Relaxed structures from a DFT study of these cases:
- an O vacancy with 2 N in place of 2 O beside it near the interface of amorphous Al2O3 on amorphous InGaZnO4
- an O vacancy near the interface of amorphous Al2O3 on amorphous InGaZnO4

They can include metastable forms and reference structures, such as a clean host or a free molecule. Learned potentials proposed many of the starting structures, and made any amorphous part.

A periodic cell (Al52Ga20In20N2O155Zn20, charge +1, net moment 1 μB), relaxed in r2SCAN:
269
Lattice="11 0 0 0 11 0 0 0 25.6374" pbc="T T T"
O 7.6 9.497 0.226
Ga 8.301 3.745 0.337
O 0.291 9.924 0.252
In 2.583 3.944 0.516
O 5.715 7.186 0.647
Zn 6.945 0.26 0.68
Zn 3.584 0.528 0.685
Ga 5.705 5.302 1.094
O 8.988 5.317 1.099
In 3.591 7.516 1.088
O 1.405 7.723 1.134
In 9.427 9.096 1.086
O 5.877 3.224 1.183
In 10.967 6.143 1.181
O 3.851 5.388 1.32
O 3.101 2.189 1.637
O 9.077 2.643 1.625
O 3.36 9.796 1.591
Zn 10.977 2.88 1.662
O 0.417 0.963 1.772
Zn 1.485 9.644 1.857
O 0.941 4.45 2.17
O 5.8 0.275 2.313
O 9.649 7.525 2.538
O 8.817 10.578 2.523
Ga 5.805 2.095 2.575
O 6.407 5.549 2.875
Zn 8.458 5.789 2.963
Ga 10.392 0.294 3.139
O 4.336 7.692 3.091
Ga 2.853 2 3.433
Zn 8.846 2.838 3.534
O 0.41 9.701 3.501
In 4.311 9.872 3.482
O 1.063 6.692 3.669
O 7.157 2.039 3.835
O 4.601 2.665 3.887
Zn 4.999 4.679 3.984
Ga 1.339 4.85 3.96
Ga 10.747 7.949 3.973
O 2.921 0.333 4.153
Zn 2.887 7.096 4.239
In 7.438 10.909 4.211
O 1.634 2.979 4.35
O 9.34 4.52 4.265
In 6.061 7.318 4.315
O 10.091 1.436 4.546
O 6.064 9.387 4.461
O 3.205 5.169 4.55
O 7.949 6.882 5.032
Zn 1.619 10.146 5.024
O 2.971 8.794 5.117
Ga 5.704 2.389 5.509
O 6.169 4.195 5.534
Zn 0.087 2.916 5.63
O 8.788 10.072 5.608
O 10.671 8.077 5.768
O 0.822 4.875 5.865
O 6.612 0.893 5.995
In 8.265 4.962 5.974
O 5.069 6.784 6.128
In 2.764 4.016 6.346
O 4.102 2.302 6.554
In 8.706 8.213 6.65
In 9.804 0.518 6.67
Zn 0.273 6.484 6.737
O 0.866 10.704 6.723
In 3.866 8.236 6.928
Zn 2.708 0.892 7.03
O 9.672 2.643 7.047
O 1.456 2.517 7.156
O 4.153 10.341 7.271
Zn 5.616 5.346 7.373
O 9.399 6.234 7.413
O 1.745 7.611 7.606
In 6.375 10.777 7.696
O 7.38 4.414 7.805
O 7.017 8.754 7.809
Ga 0.803 9.228 7.869
O 3.944 4.485 8.02
O 8.415 0.385 8.294
In 8.01 2.529 8.511
Ga 4.327 2.689 8.524
O 10.098 8.9 8.51
O 5.992 1.878 8.624
In 0.168 3.058 8.739
O 3.279 1.134 9.038
Zn 8.463 5.498 9.034
O 4.152 8.268 9.054
Ga 3.828 10.176 9.145
O 10.923 1.04 9.277
O 5.897 6.061 9.308
O 1.921 9.729 9.33
Zn 2.199 7.534 9.563
In 6.268 8.11 9.642
O 9.38 3.807 9.677
O 5.614 10.356 9.807
Zn 1.609 0.554 9.978
O 1.527 3.918 10.049
Ga 9.896 7.883 10.068
In 9.385 0.124 10.288
Ga 4.643 5.249 10.336
O 8.258 6.992 10.297
O 4.405 3.406 10.391
O 0.416 6.94 10.424
Zn 5.979 1.273 10.498
O 7.911 1.602 10.589
O 3.143 6.35 10.762
Ga 2.763 3.069 11.196
O 9.626 9.307 11.262
O 2.167 1.398 11.611
In 0.951 5.309 11.62
In 9.03 2.932 11.697
O 3.256 9.274 11.824
Ga 4.136 7.506 11.9
O 5.803 8.433 11.902
O 5.315 5.83 12.097
Zn 7.441 6.219 12.065
O 5.16 1.192 12.185
O 10.158 0.92 12.278
O 10.799 3.654 12.345
Zn 4.833 10.313 12.281
O 7.803 4.419 12.547
O 2.55 4.205 12.632
Ga 0.884 1.188 12.868
Ga 9.69 8.938 13.058
O 8.203 7.749 13.284
Ga 2.159 9.059 13.299
Zn 3.934 5.212 13.382
O 3.226 7.245 13.483
O 0.425 8.265 13.483
O 7.978 2.016 13.566
Ga 6.246 1.26 13.657
O 0.222 5.652 13.691
Ga 6.587 8.572 13.667
O 1.492 10.741 13.845
Al 10.923 3.968 14.119
N 6.247 10.382 14.05
Al 7.615 3.766 14.188
O 0.588 2.261 14.353
O 9.525 10.06 14.505
In 9.544 1.167 14.727
Al 0.428 6.993 14.728
N 5.851 2.769 14.835
O 9.312 3.659 14.962
O 7.319 5.388 15.029
O 3.024 9.184 15.043
O 5.704 7.634 15.217
O 4.099 5.677 15.321
Al 3.58 7.509 15.299
Al 1.927 10.448 15.592
O 1.876 6.753 15.681
O 9.924 7.345 15.704
O 3.016 3.421 15.751
Al 6.832 10.389 15.766
O 0.63 4.233 15.945
Al 5.785 5.843 15.859
Al 8.511 6.305 16.031
Al 9.735 9.143 16.041
Al 1.36 2.5 16.062
Al 2.358 5.047 16.056
O 7.969 0.611 16.178
O 2.261 1.017 16.22
Al 4.648 3.043 16.342
O 7.937 8.966 16.262
O 0.422 9.716 16.337
O 10.565 1.876 16.632
Al 9.768 3.52 16.771
O 5.547 9.781 16.844
O 5.649 4.414 17.014
Al 6.496 8.266 17.028
O 8.969 5.108 17.22
O 6.992 6.557 17.21
O 3.976 7.655 17.272
O 8.021 2.871 17.381
O 2.724 10.185 17.603
O 4.438 1.959 17.724
Al 7.267 4.382 17.714
Al 7.942 1.202 17.835
O 2.503 5.223 17.813
Al 4.175 9.337 17.834
Al 2.724 1.101 18.033
O 1.611 2.614 18.027
Al 0.98 9.627 18.046
Al 2.741 6.876 18.344
O 10.377 3.539 18.544
O 1.409 7.994 18.518
O 6.547 0.505 18.633
Al 10.939 1.791 18.637
O 10.2 9.127 18.553
Al 1.2 4.305 18.699
O 0.904 0.222 18.828
O 9.351 0.846 18.814
O 6.771 8.484 18.779
O 0.18 5.779 18.885
Al 9.53 5.089 19.247
Al 7.304 6.838 19.28
Al 10.765 7.48 19.279
Al 5.197 1.555 19.367
O 7.507 4.876 19.372
O 9.03 6.881 19.367
O 4.558 9.369 19.614
O 3.455 0.943 19.728
Al 9.498 10.316 19.68
Al 6.395 9.988 19.822
O 3.466 6.746 19.943
O 0.507 1.942 20.435
O 6.044 2.848 20.387
O 1.916 4.261 20.371
O 5.953 6.43 20.366
O 8.013 10.173 20.527
Al 0.977 0.22 20.728
O 5.592 0.407 20.843
Al 6.151 4.66 20.825
Al 4.838 7.802 20.754
O 2.129 9.835 20.853
Al 3.804 10.581 20.897
O 9.818 4.739 20.962
O 0.186 7.511 20.999
Al 2.973 5.503 21.097
O 10.47 10.371 21.099
Al 1.319 3.014 21.508
O 6.196 8.825 21.46
O 4.402 4.584 21.636
Al 6.62 1.694 21.805
Al 1.709 8.222 21.803
Al 0.095 5.818 21.854
O 3.616 8.231 22.023
O 8.29 2.365 22.245
O 1.853 6.294 22.198
Al 7.603 9.635 22.161
O 7.216 4.887 22.306
Al 8.902 4.223 22.41
O 1.008 0.512 22.538
O 2.724 2.462 22.495
O 0.458 3.992 22.662
O 3.896 10.968 22.726
Al 4.16 3.39 22.932
Al 10.623 10.268 22.898
O 6.989 0.127 22.993
O 9.075 9.094 23.003
O 5.64 2.445 23.106
O 9.799 5.976 23.093
Al 2.488 0.862 23.316
O 0.795 8.895 23.287
O 5.042 6.435 23.585
Al 6.598 5.769 23.732
Al 4.163 7.903 23.651
Al 5.361 10.837 23.736
Al 9.288 7.485 23.791
Al 8.727 1.748 23.874
O 10.012 0.546 24.193
O 9.331 3.56 24.21
O 7.59 7.182 24.205
O 5.38 9.131 24.245
Al 0.118 3.935 24.359
O 4.073 3.484 24.693
O 2.845 8.054 24.771
O 2.168 0.531 24.973
Al 5.733 2.663 25.024
Al 1.062 8.408 25.029
O 6.705 4.609 25.103
O 5.207 0.83 25.206
O 7.518 1.963 25.175
O 1.012 5.158 25.224
O 10.284 7.68 25.243
Al 6.576 8.241 25.22
O 0.597 2.575 25.365
Al 0.465 0.748 25.532

A periodic cell (Al52Ga20In20N2O155Zn20, charge +1, net moment 1 μB), relaxed in r2SCAN:
269
Lattice="11 0 0 0 11 0 0 0 25.6374" pbc="T T T"
O 7.603 9.497 0.22
Ga 8.301 3.744 0.337
O 0.292 9.917 0.25
In 2.586 3.929 0.517
Zn 6.933 0.259 0.649
Zn 3.596 0.506 0.666
O 5.717 7.191 0.65
Ga 5.706 5.301 1.098
O 8.993 5.306 1.119
In 3.591 7.507 1.079
O 1.403 7.711 1.131
In 9.424 9.081 1.09
O 5.875 3.215 1.178
In 10.971 6.131 1.192
O 3.851 5.382 1.311
O 3.108 2.166 1.63
O 9.069 2.628 1.621
O 3.354 9.78 1.582
Zn 10.967 2.867 1.654
O 0.42 0.952 1.772
Zn 1.48 9.626 1.857
O 0.947 4.423 2.171
O 5.777 0.254 2.275
O 8.828 10.554 2.537
Ga 5.794 2.069 2.557
O 9.65 7.516 2.551
O 6.404 5.534 2.881
Zn 8.463 5.773 2.987
Ga 10.403 0.277 3.141
O 4.336 7.672 3.09
Ga 2.856 1.967 3.424
Zn 8.829 2.811 3.53
O 0.414 9.68 3.511
In 4.315 9.848 3.468
O 1.045 6.655 3.673
O 7.147 1.99 3.821
O 4.602 2.633 3.884
Zn 5.007 4.649 3.999
Ga 1.335 4.812 3.965
Ga 10.745 7.93 3.993
O 2.925 0.302 4.156
Zn 2.877 7.061 4.21
In 7.458 10.869 4.215
O 9.335 4.48 4.276
In 6.065 7.292 4.323
O 1.64 2.937 4.356
O 6.067 9.364 4.449
O 3.202 5.136 4.546
O 10.081 1.402 4.558
O 7.955 6.843 5.037
Zn 1.623 10.123 5.034
O 2.953 8.749 5.113
Ga 5.721 2.34 5.494
O 6.186 4.142 5.53
Zn 0.083 2.872 5.634
O 8.78 10.021 5.639
O 10.683 8.039 5.797
O 0.821 4.82 5.869
O 6.647 0.859 6.002
In 8.254 4.916 5.989
O 5.082 6.734 6.134
In 2.769 3.952 6.333
O 4.117 2.232 6.544
In 9.794 0.483 6.681
In 8.711 8.155 6.683
O 0.851 10.657 6.737
Zn 0.274 6.422 6.753
In 3.836 8.163 6.915
Zn 2.732 0.833 7.012
O 9.659 2.614 7.058
O 1.458 2.461 7.176
O 4.157 10.282 7.245
Zn 5.611 5.324 7.417
O 9.4 6.172 7.422
O 1.743 7.531 7.629
In 6.397 10.702 7.674
O 7.361 4.388 7.829
O 7.016 8.676 7.825
Ga 0.788 9.138 7.842
O 3.954 4.419 7.989
O 8.422 0.344 8.32
In 7.991 2.494 8.535
Ga 4.367 2.631 8.503
O 6.004 1.785 8.642
O 10.105 8.844 8.554
In 0.145 3.076 8.728
O 4.14 8.195 9.025
O 3.309 1.067 9.053
Zn 8.439 5.487 9.065
Ga 3.844 10.093 9.112
O 10.877 1.083 9.345
O 1.925 9.692 9.281
O 5.899 6.003 9.389
Zn 2.234 7.533 9.628
O 9.357 3.782 9.685
In 6.239 8.067 9.681
Zn 1.576 0.522 9.833
O 5.642 10.262 9.763
O 1.514 3.903 10.055
Ga 9.928 7.863 10.148
In 9.359 0.098 10.316
O 8.278 6.983 10.328
O 4.414 3.333 10.351
Ga 4.671 5.166 10.427
Zn 6.013 1.082 10.522
O 0.465 6.942 10.508
O 7.896 1.582 10.635
O 3.156 6.282 10.81
Ga 2.757 3.032 11.125
O 9.639 9.312 11.324
O 2.176 1.316 11.567
In 9.041 2.957 11.709
In 1.106 5.318 11.701
O 3.179 9.24 11.779
O 5.827 8.125 11.953
Zn 7.396 6.264 12.104
Ga 4.169 7.246 12.094
Zn 3.673 10.995 12.12
O 5.061 1.21 12.175
O 5.263 5.583 12.226
O 10.117 0.933 12.33
O 10.86 3.635 12.353
O 2.687 4.066 12.636
O 7.862 4.463 12.556
Ga 0.838 1.241 12.85
Ga 9.656 8.999 13.15
Ga 2.135 8.969 13.285
O 8.168 7.849 13.354
Zn 4.412 4.228 13.499
O 3.061 7.286 13.513
O 7.889 2.007 13.575
O 0.375 8.319 13.553
Ga 6.502 8.61 13.637
Ga 6.1 1.426 13.668
O 0.265 5.664 13.714
O 1.653 10.798 13.731
Al 10.916 3.982 14.129
Al 7.544 3.792 14.181
N 6.382 10.49 14.166
O 0.589 2.265 14.367
N 5.672 3.063 14.592
O 9.482 10.112 14.615
In 9.512 1.232 14.751
Al 0.409 7.018 14.767
O 9.291 3.627 14.946
O 7.333 5.45 15.007
O 3.073 9.23 15.047
O 5.682 7.692 15.193
O 4.066 5.737 15.344
Al 3.538 7.515 15.291
Al 1.968 10.505 15.513
O 2.993 3.461 15.745
O 9.926 7.397 15.746
Al 5.761 5.858 15.802
O 1.84 6.816 15.752
O 0.608 4.258 15.949
Al 6.953 10.427 15.93
Al 2.386 5.103 16.033
Al 8.491 6.386 16.032
Al 1.364 2.534 16.066
O 2.307 1.062 16.166
Al 4.679 3.111 16.238
Al 9.764 9.185 16.213
O 8.054 0.669 16.268
O 7.931 8.964 16.344
O 0.494 9.778 16.281
O 10.585 1.912 16.657
Al 9.788 3.57 16.766
O 5.537 9.837 16.812
O 5.66 4.444 16.976
Al 6.414 8.261 17
O 8.982 5.166 17.196
O 6.963 6.573 17.193
O 3.989 7.722 17.285
O 8.035 2.95 17.402
O 4.505 2.01 17.643
O 2.753 10.291 17.64
Al 7.267 4.466 17.683
O 2.507 5.26 17.805
Al 4.179 9.4 17.84
Al 7.964 1.304 17.895
Al 2.831 1.192 17.96
O 1.64 2.625 18.021
Al 1.03 9.698 17.988
Al 2.731 6.923 18.32
O 10.138 9.177 18.359
O 10.41 3.59 18.538
O 1.405 8.069 18.501
O 6.56 0.535 18.607
Al 10.959 1.827 18.638
Al 1.206 4.347 18.678
O 6.698 8.499 18.757
O 0.804 0.201 18.859
O 9.346 0.942 18.879
O 0.184 5.835 18.85
Al 9.533 5.144 19.215
Al 10.764 7.528 19.225
Al 5.234 1.614 19.33
Al 7.293 6.881 19.276
O 9.027 6.949 19.335
O 7.508 4.942 19.352
O 4.554 9.433 19.618
Al 9.534 10.356 19.62
O 3.498 1.023 19.675
Al 6.399 10.017 19.807
O 3.456 6.792 19.924
O 0.53 1.964 20.431
O 6.072 2.895 20.363
O 1.908 4.301 20.358
O 5.951 6.471 20.381
O 8.041 10.149 20.466
Al 0.96 0.234 20.725
Al 4.832 7.849 20.739
O 5.618 0.462 20.819
Al 6.159 4.702 20.819
O 9.816 4.793 20.931
O 0.195 7.565 20.949
O 2.157 9.891 20.852
Al 3.817 10.665 20.862
Al 2.972 5.542 21.077
O 10.47 10.348 21.076
O 6.192 8.874 21.447
Al 1.32 3.053 21.496
O 4.396 4.61 21.622
Al 6.634 1.737 21.791
Al 0.084 5.87 21.816
Al 1.717 8.257 21.782
O 3.613 8.23 22.022
Al 7.625 9.661 22.121
O 8.308 2.392 22.234
O 1.834 6.32 22.174
O 7.229 4.907 22.301
Al 8.929 4.255 22.397
O 0.991 0.519 22.536
O 2.714 2.485 22.488
O 0.422 4.001 22.647
O 3.906 0.007 22.697
Al 4.157 3.413 22.921
Al 10.618 10.27 22.887
O 7.005 0.148 22.964
O 9.072 9.105 22.991
O 5.648 2.481 23.087
O 9.799 6.007 23.066
Al 2.481 0.873 23.301
O 0.793 8.899 23.277
O 5.043 6.437 23.599
Al 4.161 7.904 23.647
Al 6.602 5.773 23.734
Al 5.372 10.842 23.702
Al 9.282 7.5 23.788
Al 8.734 1.763 23.864
O 10.008 0.548 24.189
O 9.332 3.578 24.215
O 7.59 7.187 24.207
O 5.377 9.14 24.234
Al 0.123 3.932 24.354
O 4.071 3.486 24.684
O 2.841 8.053 24.767
O 2.172 0.526 24.958
Al 5.734 2.672 25.01
Al 1.058 8.403 25.022
O 6.706 4.613 25.107
O 5.21 0.834 25.174
O 7.518 1.97 25.159
O 1.015 5.15 25.227
O 10.281 7.677 25.24
Al 6.57 8.246 25.214
O 0.598 2.567 25.36
Al 0.468 0.739 25.523

A periodic cell (Al52Ga20In20N2O155Zn20, charge +1, net moment 1 μB), relaxed in r2SCAN:
269
Lattice="11 0 0 0 11 0 0 0 25.6374" pbc="T T T"
O 7.57 9.495 0.22
O 0.279 9.92 0.228
Ga 8.293 3.764 0.321
In 2.565 3.958 0.503
Zn 6.943 0.271 0.663
Zn 3.55 0.547 0.684
O 5.701 7.191 0.656
Ga 5.685 5.307 1.091
O 8.963 5.332 1.115
In 3.575 7.522 1.073
O 1.387 7.723 1.131
In 9.407 9.094 1.056
O 5.83 3.234 1.17
In 10.944 6.147 1.182
O 3.83 5.398 1.311
O 3.082 2.207 1.643
O 9.078 2.662 1.604
Zn 10.98 2.893 1.632
O 3.343 9.812 1.588
O 0.409 0.972 1.737
Zn 1.464 9.648 1.836
O 0.928 4.466 2.178
O 5.822 0.283 2.335
O 9.638 7.55 2.542
O 8.805 10.604 2.463
Ga 5.793 2.115 2.563
O 6.391 5.554 2.874
Zn 8.447 5.816 2.981
Ga 10.377 0.306 3.091
O 4.304 7.702 3.084
Ga 2.848 2.021 3.438
Zn 8.847 2.882 3.505
O 0.404 9.729 3.497
In 4.277 9.877 3.483
O 1.04 6.711 3.692
O 7.16 2.083 3.807
O 4.6 2.68 3.889
Zn 5.004 4.686 3.994
Ga 1.337 4.872 3.968
Ga 10.734 7.984 3.976
In 7.385 10.908 4.108
O 2.908 0.355 4.159
Zn 2.863 7.118 4.237
O 9.361 4.538 4.281
In 6.027 7.316 4.306
O 1.642 3.009 4.364
O 10.105 1.466 4.493
O 3.212 5.194 4.549
O 6.029 9.383 4.463
O 7.931 6.875 4.995
Zn 1.601 10.186 5.041
O 2.945 8.818 5.119
Ga 5.737 2.408 5.49
O 6.196 4.213 5.543
O 8.756 10.048 5.486
Zn 0.111 2.963 5.641
O 10.658 8.114 5.78
O 6.62 0.881 5.918
O 0.855 4.908 5.897
In 8.273 4.978 5.984
O 5.078 6.82 6.154
In 2.802 4.035 6.349
In 9.768 0.536 6.481
O 4.156 2.315 6.565
In 8.668 8.212 6.578
Zn 0.296 6.529 6.75
O 0.814 10.736 6.731
In 3.842 8.267 6.925
O 9.726 2.633 7.035
Zn 2.754 0.931 7.068
O 1.504 2.509 7.149
O 4.147 10.392 7.259
Zn 5.646 5.403 7.423
O 9.409 6.295 7.409
O 1.732 7.68 7.64
In 6.397 10.774 7.611
O 7.424 4.454 7.838
O 7.058 8.764 7.801
Ga 0.806 9.294 7.911
O 3.989 4.505 7.995
O 8.456 0.403 8.155
In 8.099 2.557 8.511
Ga 4.443 2.728 8.511
O 6.097 1.865 8.578
O 10.135 9.053 8.698
In 0.256 3.017 8.758
O 4.183 8.324 9.03
O 3.358 1.186 9.122
Zn 8.535 5.541 9.061
Ga 3.894 10.24 9.144
O 1.982 9.791 9.328
O 5.946 6.107 9.362
O 10.985 1.105 9.538
Zn 2.303 7.683 9.632
O 9.47 3.812 9.656
In 6.282 8.152 9.665
O 5.725 10.345 9.734
In 9.394 10.927 10.013
Zn 1.674 0.522 10.131
O 1.689 3.772 10.057
Ga 10.008 7.897 10.197
O 4.595 3.433 10.342
O 8.345 7.047 10.322
Zn 6.166 1.199 10.438
O 0.558 6.979 10.446
Ga 4.762 5.272 10.466
O 8.103 1.523 10.587
O 3.231 6.395 10.796
Ga 2.996 2.92 11.159
O 9.774 9.372 11.371
In 1.365 5.327 11.498
O 2.279 1.342 11.745
In 9.216 2.944 11.696
O 3.249 9.293 11.851
O 5.178 1.225 12.028
O 5.776 8.483 11.988
Zn 7.483 6.277 12.088
Ga 4.181 7.421 12.116
O 5.39 5.853 12.194
O 10.765 4.235 12.309
Zn 4.754 10.375 12.363
O 2.868 4.165 12.503
O 7.93 4.461 12.455
O 10.26 1.226 12.647
Ga 1.046 1.28 13.073
Ga 9.74 8.893 13.153
O 8.182 7.822 13.277
Ga 2.19 9.079 13.355
Ga 6.219 1.519 13.505
O 0.463 8.153 13.505
Zn 4.401 4.485 13.566
O 3.105 7.353 13.585
O 7.993 2.102 13.667
Ga 6.597 8.687 13.714
Al 10.995 4.072 14.02
N 6.105 10.563 14.015
O 1.444 10.727 13.958
Al 7.723 3.948 14.14
N 5.837 3.325 14.16
O 1.061 5.434 14.301
O 0.891 2.591 14.352
O 9.495 9.967 14.616
In 9.473 1.076 14.735
O 9.443 3.892 14.889
Al 0.649 7.037 14.877
O 7.373 5.526 15.07
O 3.109 9.267 15.118
O 5.691 7.709 15.216
O 4.076 5.72 15.285
Al 3.653 7.559 15.347
O 10.12 7.255 15.704
Al 1.95 10.449 15.693
O 2.917 3.481 15.8
Al 2.188 5.117 15.806
Al 5.765 5.828 15.823
Al 6.413 10.718 15.76
Al 1.322 2.522 16.13
Al 8.51 6.536 16.122
O 1.978 6.932 16.062
Al 9.788 9.026 16.136
O 7.886 0.408 16.265
O 2.229 1.03 16.311
O 8.1 8.383 16.336
O 0.462 9.666 16.383
O 10.488 1.888 16.453
O 0.599 4.254 16.523
Al 9.774 3.598 16.725
O 5.592 4.356 16.948
O 5.515 9.792 16.877
Al 6.462 8.242 17.009
O 7.972 2.875 17.218
Al 3.978 3.695 17.175
O 8.9 5.169 17.227
O 6.761 6.477 17.338
O 4.072 7.672 17.308
Al 7.231 4.404 17.644
O 2.71 10.183 17.682
Al 7.864 1.239 17.829
O 2.754 5.058 17.767
Al 4.156 9.321 17.901
O 4.199 2.205 18.04
O 1.494 2.53 18.116
Al 0.97 9.59 18.101
Al 2.606 1.068 18.163
Al 2.719 6.84 18.19
Al 1.084 4.295 18.467
O 10.159 9.103 18.525
O 6.417 0.595 18.625
O 10.222 3.477 18.569
O 1.395 7.961 18.566
O 9.285 0.836 18.791
Al 10.852 1.794 18.762
O 0.139 5.764 18.81
O 6.746 8.529 18.764
O 0.835 0.196 18.868
Al 9.456 5.062 19.22
Al 7.23 6.825 19.211
O 8.967 6.857 19.341
Al 10.716 7.441 19.261
O 7.449 4.801 19.351
Al 5.091 1.574 19.497
O 4.531 9.361 19.652
Al 9.455 10.3 19.666
O 3.441 6.73 19.849
Al 6.35 10.001 19.834
O 3.35 0.863 19.854
O 1.848 4.251 20.247
O 5.934 6.417 20.358
O 0.426 1.901 20.512
O 5.999 2.835 20.463
O 7.968 10.211 20.525
Al 4.809 7.769 20.726
Al 0.948 0.181 20.764
Al 6.137 4.652 20.812
O 5.554 0.391 20.885
O 9.773 4.739 20.945
O 2.06 9.761 20.856
Al 2.92 5.481 20.976
O 0.104 7.482 20.986
Al 3.745 10.482 20.966
O 10.421 10.348 21.097
Al 1.302 3.05 21.444
O 6.173 8.807 21.459
O 4.346 4.586 21.595
Al 6.593 1.683 21.839
Al 0.054 5.799 21.823
Al 1.654 8.169 21.772
O 3.597 8.223 21.997
O 1.828 6.276 22.115
Al 7.568 9.632 22.156
O 8.262 2.359 22.256
O 7.184 4.881 22.306
Al 8.868 4.219 22.397
O 2.683 2.463 22.465
O 0.992 0.433 22.567
O 0.453 4.008 22.631
O 3.854 10.941 22.762
Al 4.119 3.404 22.909
Al 10.587 10.229 22.898
O 6.96 0.118 23.014
O 9.036 9.084 23.003
O 5.598 2.445 23.122
O 9.78 5.956 23.094
Al 2.459 0.876 23.314
O 0.74 8.828 23.273
O 5.013 6.422 23.597
Al 4.138 7.893 23.629
Al 6.574 5.767 23.727
Al 9.268 7.471 23.78
Al 5.331 10.827 23.754
Al 8.712 1.75 23.88
O 9.985 0.538 24.195
O 9.317 3.562 24.202
O 7.57 7.174 24.203
O 5.351 9.117 24.245
Al 0.104 3.953 24.328
O 4.034 3.49 24.677
O 2.821 8.047 24.757
O 2.152 0.556 24.975
Al 5.7 2.668 25.015
Al 1.039 8.389 25.016
O 6.69 4.613 25.104
O 5.188 0.828 25.223
O 7.496 1.972 25.176
O 0.988 5.169 25.218
O 10.254 7.669 25.244
Al 6.553 8.234 25.213
O 0.579 2.587 25.336
Al 0.442 0.753 25.504
